Relaxed structures: Pnma Tl2BeF4(001) on P-4m2 CdZnTe2(100) [zincblende (110)]

2 cells of Tl2BeF4(001) on 3 of CdZnTe2(100), with [100] along [011]; the film is strained by +2.3% and −4.9% in the plane and +1.8% along its normal. The learned potential PET-MAD placed the film on the substrate, for up to three pairs of terminations. DFT then relaxed up to 6 Å on each side of the interface, with the rest of the substrate held and the rest of the film rigid, and the same atoms of each slab alone.

The interface (16 Be, 15 Cd, 64 F, 30 Te, 32 Tl and 15 Zn atoms), relaxed in r2SCAN+rVV10:
172
Lattice="4.4305 6.3806 0 -8.861 6.3806 0 0 0 56" pbc="T T F"
Te -2.219 4.465 6.719
Te 2.211 4.465 6.719
Te -2.219 10.846 6.719
Cd -4.434 5.92 7.438
Cd -0.004 5.92 7.438
Cd -4.434 12.3 7.438
Zn -2.218 3.23 9.024
Zn 2.213 3.23 9.024
Zn -2.218 9.61 9.024
Te -0.003 1.747 9.084
Te -4.434 8.128 9.084
Te -0.003 8.128 9.084
Cd 0 0 11.288
Te -2.215 4.653 11.288
Te 2.215 4.653 11.288
Cd -4.43 6.381 11.288
Cd 0 6.381 11.288
Te -2.215 11.034 11.288
Te 0 1.727 13.503
Zn -2.215 3.19 13.503
Zn 2.215 3.19 13.503
Te -4.431 8.108 13.503
Te 0 8.108 13.503
Zn -2.215 9.571 13.503
Cd 0 0 15.718
Te -2.215 4.653 15.718
Te 2.215 4.653 15.718
Cd -4.43 6.381 15.718
Cd 0 6.381 15.718
Te -2.215 11.034 15.718
Te 0 1.727 17.934
Zn -2.215 3.19 17.934
Zn 2.215 3.19 17.934
Te -4.431 8.108 17.934
Te 0 8.108 17.934
Zn -2.215 9.571 17.934
Cd 0 0 20.149
Te -2.215 4.653 20.149
Te 2.215 4.653 20.149
Cd -4.43 6.381 20.149
Cd 0 6.381 20.149
Te -2.215 11.034 20.149
Zn -2.218 3.155 22.315
Zn -2.2 9.555 22.328
Te 0.001 1.7 22.387
Zn 2.205 3.198 22.381
Te -4.43 8.112 22.37
Te 0.001 8.062 22.413
Te -2.236 4.702 24.473
Te -2.187 11.107 24.488
Te 2.214 4.621 24.633
Cd 0.032 6.378 24.706
Cd 4.392 6.394 24.658
Cd -4.427 6.501 24.684
Zn -2.251 2.779 26.212
Zn -2.149 9.162 26.186
Zn -6.657 9.398 26.751
Te -0.05 1.609 26.939
Te 0.006 7.981 27.035
Te -4.34 8.06 26.983
F 2.004 3.841 28.582
Tl -2.33 4.721 28.667
Tl -6.458 6.816 29.403
F -0.153 4.598 29.773
Tl 2.805 6.598 29.836
Be 1.119 3.728 29.906
F -1.93 6.963 29.949
F 0.783 2.26 30.23
Tl -1.362 9.613 30.212
F -2.955 2.751 30.292
F -4.185 8.197 30.256
F -4.005 5.66 30.466
Be -3.296 7.024 30.691
F -3.874 11.782 30.73
F 1.915 4.336 31.1
Be -2.954 2.582 31.837
F -6.55 6.728 32.028
Be -7.623 5.6 32.104
Tl -0.491 5.932 32.132
F -2.94 7.244 32.192
F 2.185 7.636 32.248
F -0.017 8.876 32.302
Tl -5.049 9.348 32.339
F -2.223 3.763 32.523
F -2.532 10.627 32.492
Tl 0.192 2.313 32.989
F -4.24 12.376 33.165
Tl -4.375 5.338 33.291
Tl -2.056 8.621 34.437
Tl 2.353 5.524 34.461
F -0.191 4.418 34.941
F -2.214 5.878 34.941
F -4.621 7.608 34.941
F -6.645 9.068 34.941
Tl -2.731 2.932 35.484
Tl -7.161 6.122 35.484
F 0.023 6.913 35.527
F -4.408 10.104 35.527
Be -0.853 5.638 35.615
Be -5.283 8.829 35.615
F -0.703 1.101 35.776
F -5.134 4.291 35.776
F -1.119 5.237 37.11
F -5.55 8.427 37.11
Be -0.965 0.698 37.271
Be -5.395 3.888 37.271
Tl 0.917 3.405 37.404
F 2.589 5.804 37.364
Tl -3.513 6.595 37.404
F -1.841 8.994 37.364
F -4.031 3.647 37.938
F -8.461 6.837 37.938
F -1.622 1.918 37.95
F -6.053 5.108 37.95
Tl 0.252 7.24 38.409
Tl -4.178 10.431 38.409
Tl -1.962 4.05 39.66
Tl -6.392 7.24 39.66
F 0.599 5.108 40.116
F -1.812 6.836 40.136
F -3.832 8.299 40.116
F -6.243 10.027 40.136
F 0.375 2.613 40.706
F -4.055 5.804 40.706
Tl 3.134 6.596 40.666
Tl -1.297 9.786 40.666
Be 1.252 3.888 40.799
Be -3.178 7.078 40.799
F 1.102 8.424 40.959
F -3.329 11.614 40.959
F 1.511 4.292 42.294
F -2.92 7.482 42.294
Be -3.068 2.448 42.454
F -2.193 3.723 42.546
Be -7.499 5.638 42.454
F -6.623 6.913 42.546
Tl -0.518 6.121 42.587
Tl -4.948 9.311 42.587
F 2.018 7.609 43.137
F -0.003 9.07 43.12
F -2.413 10.799 43.137
F -4.433 12.261 43.12
Tl 0.146 2.283 43.593
Tl -4.285 5.473 43.593
Tl 2.272 5.317 44.853
Tl -2.159 8.507 44.853
F -0.023 6.767 45.51
F -4.453 9.957 45.51
Tl -2.803 2.894 45.772
F -0.299 4.252 45.801
F -2.333 5.741 45.809
Tl -7.233 6.084 45.772
F -4.73 7.443 45.801
F -6.763 8.931 45.809
F -0.898 0.914 46
F -5.328 4.104 46
Be -0.83 5.658 46.219
Be -5.261 8.848 46.219
Be 3.333 6.968 47.517
Be -1.097 10.158 47.517
F 2.651 5.583 47.698
F -1.78 8.774 47.698
F -0.728 5.789 47.764
F -5.159 8.979 47.764
Tl 0.864 3.32 48.007
Tl -3.567 6.51 48.007
F -1.951 1.728 48.114
F -6.382 4.918 48.114
F 0.309 0.517 48.161
F -4.121 3.707 48.161
Tl 0.24 7.679 49.215
Tl -4.19 10.869 49.215

The strained slab of Pnma Tl2BeF4(001) alone (16 Be, 64 F and 32 Tl atoms), relaxed in r2SCAN+rVV10:
112
Lattice="4.4305 6.3806 0 -8.861 6.3806 0 0 0 33.6" pbc="T T F"
Tl -1.995 4.497 6.657
Tl -6.398 7.673 6.677
F 2.526 3.685 7.68
F 0.242 4.857 7.733
F -1.897 6.871 7.689
F -4.154 8.088 7.737
Tl 3.099 6.499 7.853
Tl -1.341 9.692 7.851
F -2.933 2.585 8.051
F -7.374 5.758 8.053
F 0.47 2.339 8.168
F -3.986 5.563 8.151
Be 1.121 3.739 8.324
Be -3.304 6.945 8.326
Be -3.026 2.466 9.595
Be -7.46 5.65 9.598
F 1.331 4.087 9.841
F -3.1 7.276 9.846
F 1.935 7.439 10.019
F -0.099 8.926 10.011
F -2.499 10.624 10.026
F -4.531 12.113 10.018
Tl -0.585 6.047 10.056
Tl -5.018 9.242 10.061
F -2.214 3.583 10.288
F -6.643 6.769 10.281
Tl 0.063 2.111 11.015
Tl -4.369 5.301 11.015
Tl 2.36 5.446 12.175
Tl -2.067 8.634 12.174
F -0.172 4.421 12.733
F -2.196 5.881 12.734
F -4.603 7.611 12.733
F -6.627 9.071 12.734
Tl -2.713 2.935 13.276
Tl -7.143 6.125 13.276
F 0.041 6.917 13.319
F -4.389 10.107 13.319
Be -0.834 5.641 13.408
Be -5.265 8.832 13.408
F -0.685 1.104 13.569
F -5.115 4.294 13.569
F -1.101 5.24 14.902
F -5.532 8.43 14.902
Be -0.946 0.701 15.063
Be -5.377 3.891 15.063
Tl 0.935 3.408 15.196
F 2.608 5.807 15.157
Tl -3.495 6.598 15.196
F -1.823 8.997 15.157
F -1.604 1.921 15.743
F -4.012 3.65 15.73
F -6.034 5.111 15.743
F -8.443 6.84 15.73
Tl 0.271 7.243 16.202
Tl -4.16 10.434 16.202
Tl -1.943 4.053 17.453
Tl -6.374 7.243 17.453
F 0.617 5.111 17.908
F -1.794 6.839 17.928
F -3.813 8.302 17.908
F -6.224 10.03 17.928
F 0.394 2.616 18.498
F -4.037 5.807 18.498
Tl 3.152 6.599 18.458
Tl -1.279 9.789 18.458
Be 1.271 3.891 18.592
Be -3.16 7.081 18.592
F 1.12 8.427 18.752
F -3.31 11.617 18.752
F 1.529 4.295 20.087
F -2.901 7.485 20.087
Be -3.05 2.451 20.247
Be -7.48 5.641 20.247
F -2.175 3.726 20.338
F -6.605 6.916 20.338
Tl -0.499 6.124 20.38
Tl -4.93 9.314 20.38
F 2.036 7.612 20.929
F 0.016 9.073 20.913
F -2.394 10.802 20.929
F -4.415 12.264 20.913
Tl 0.164 2.286 21.385
Tl -4.267 5.476 21.385
Tl 2.29 5.32 22.645
Tl -2.14 8.51 22.645
F -0.004 6.77 23.302
F -4.435 9.96 23.302
Tl -2.784 2.897 23.564
F -0.281 4.255 23.594
F -2.314 5.744 23.602
Tl -7.215 6.087 23.564
F -4.711 7.446 23.594
F -6.745 8.934 23.602
F -0.879 0.917 23.793
F -5.31 4.107 23.793
Be -0.812 5.661 24.012
Be -5.242 8.851 24.012
Be 3.351 6.971 25.31
Be -1.079 10.161 25.31
F 2.669 5.586 25.491
F -1.761 8.777 25.491
F -0.71 5.792 25.556
F -5.14 8.982 25.556
Tl 0.882 3.323 25.799
Tl -3.548 6.513 25.799
F -1.933 1.731 25.907
F -6.363 4.921 25.907
F 0.328 0.52 25.953
F -4.103 3.711 25.953
Tl 0.258 7.682 27.008
Tl -4.172 10.872 27.008

The interface (16 Be, 15 Cd, 64 F, 30 Te, 32 Tl and 15 Zn atoms), relaxed in r2SCAN+rVV10:
172
Lattice="4.4305 6.3806 0 -8.861 6.3806 0 0 0 56" pbc="T T F"
Te -0.002 1.645 6.66
Te -4.432 8.025 6.66
Te -0.002 8.025 6.66
Zn -2.219 2.778 7.449
Zn -6.649 9.159 7.449
Zn -2.218 9.159 7.449
Cd 0.002 0.088 9.004
Cd -4.429 6.468 9.004
Cd 0.001 6.468 9.004
Te -2.216 4.718 9.173
Te 2.215 4.718 9.173
Te -2.216 11.098 9.173
Te 0 1.727 11.329
Zn -2.215 3.19 11.329
Zn 2.215 3.19 11.329
Te -4.431 8.108 11.329
Te 0 8.108 11.329
Zn -2.215 9.571 11.329
Cd 0 0 13.544
Te -2.215 4.653 13.544
Te 2.215 4.653 13.544
Cd -4.43 6.381 13.544
Cd 0 6.381 13.544
Te -2.215 11.034 13.544
Te 0 1.727 15.759
Zn -2.215 3.19 15.759
Zn 2.215 3.19 15.759
Te -4.431 8.108 15.759
Te 0 8.108 15.759
Zn -2.215 9.571 15.759
Cd 0 0 17.974
Te -2.215 4.653 17.974
Te 2.215 4.653 17.974
Cd -4.43 6.381 17.974
Cd 0 6.381 17.974
Te -2.215 11.034 17.974
Te 0 1.727 20.19
Zn -2.215 3.19 20.19
Zn 2.215 3.19 20.19
Te -4.431 8.108 20.19
Te 0 8.108 20.19
Zn -2.215 9.571 20.19
Te -2.212 4.641 22.403
Te 2.21 4.681 22.375
Cd -8.844 6.388 22.4
Cd -4.435 6.358 22.371
Cd -0.016 6.406 22.434
Te -2.217 11.007 22.436
Te 0.015 1.768 24.611
Zn -2.24 3.217 24.648
Zn 2.211 3.287 24.625
Te -4.445 8.135 24.56
Te 0.003 8.078 24.694
Zn -2.192 9.575 24.706
Cd -4.479 5.974 26.266
Cd -4.361 12.345 26.268
Cd 0.001 6.184 26.749
Te -2.238 4.516 26.899
Te 2.262 4.53 26.901
Te -2.206 10.823 27.025
Tl -4.637 7.896 28.781
F -0.25 6.896 28.896
Tl 0.083 3.743 29.515
F -2.44 7.84 29.843
Tl -3.959 3.307 29.909
F -4.21 10.142 30.017
Be -1.268 6.86 30.091
Tl -8.114 6.409 30.22
F 2.443 5.045 30.252
F -1.761 5.419 30.348
F -5.302 5.863 30.306
F -6.319 8.871 30.502
F -1.73 2.193 30.739
Be -5.589 10.228 30.729
F -0.546 7.407 31.368
Be -5.312 5.704 31.851
Be -1.08 2.348 32.133
F -0.037 3.509 32.139
Tl -2.811 9.106 32.227
F -5.293 10.435 32.242
F -4.641 4.362 32.274
F -6.813 5.662 32.302
Tl 1.514 6.107 32.413
F -0.384 0.996 32.467
F -4.57 6.877 32.539
Tl -2.183 5.42 33.089
F -2.156 2.651 33.194
Tl -6.694 8.488 33.325
Tl 0.012 8.663 34.507
Tl -4.383 11.779 34.483
F 1.906 4.381 34.993
F -0.118 5.841 34.993
F -2.525 7.571 34.993
F -4.548 9.031 34.993
Tl -0.634 2.895 35.536
Tl -5.065 6.085 35.536
F 2.119 6.876 35.579
F -2.311 10.067 35.579
Be 1.244 5.601 35.667
Be -3.186 8.792 35.667
F -3.037 4.254 35.829
F -7.468 7.444 35.829
F 0.977 5.199 37.162
F -3.453 8.39 37.162
Be -3.299 3.851 37.323
Be -7.729 7.041 37.323
F 0.256 8.957 37.416
F -4.175 12.147 37.416
Tl -1.417 6.558 37.456
Tl -5.847 9.749 37.456
F 0.474 1.881 38.003
F -1.934 3.61 37.99
F -3.956 5.071 38.003
F -6.364 6.8 37.99
Tl 2.349 7.203 38.461
Tl -2.081 10.394 38.461
Tl 0.135 4.013 39.712
Tl -4.296 7.203 39.712
F 2.695 5.071 40.168
F 0.285 6.799 40.188
F -1.735 8.262 40.168
F -4.146 9.99 40.188
Tl -3.631 3.369 40.718
Tl -8.061 6.559 40.718
F -1.959 5.767 40.758
F -6.389 8.957 40.758
Be -1.082 7.041 40.852
Be -5.512 10.231 40.852
F -1.232 2.006 41.011
F -5.662 5.197 41.011
F -0.823 7.445 42.347
F -5.253 10.635 42.347
Be -0.972 2.411 42.507
Be -5.402 5.601 42.507
F -0.096 3.686 42.598
Tl 1.579 6.084 42.64
F -4.527 6.876 42.598
Tl -2.851 9.274 42.64
F -0.316 1.191 43.189
F -2.336 2.653 43.172
F -4.746 4.381 43.189
F -6.767 5.843 43.172
Tl -2.188 5.436 43.645
Tl -6.619 8.627 43.645
Tl -0.062 8.47 44.905
Tl -4.492 11.66 44.905
F 2.074 6.73 45.562
F -2.357 9.92 45.562
Tl -0.706 2.857 45.824
Tl -5.137 6.047 45.824
F 1.798 4.215 45.854
F -0.236 5.704 45.861
F -2.633 7.406 45.854
F -4.667 8.894 45.861
F -3.232 4.067 46.053
F -7.662 7.257 46.053
Be 1.267 5.621 46.272
Be -3.164 8.811 46.272
Be -3.431 3.74 47.569
Be -7.862 6.931 47.569
F 1.368 5.751 47.816
F 0.317 8.736 47.751
F -3.062 8.942 47.816
F -4.114 11.927 47.751
Tl -1.47 6.473 48.059
Tl -5.901 9.663 48.059
F 0.146 1.691 48.166
F -2.024 3.67 48.213
F -4.285 4.881 48.166
F -6.455 6.861 48.213
Tl 2.337 7.642 49.267
Tl -2.094 10.832 49.267
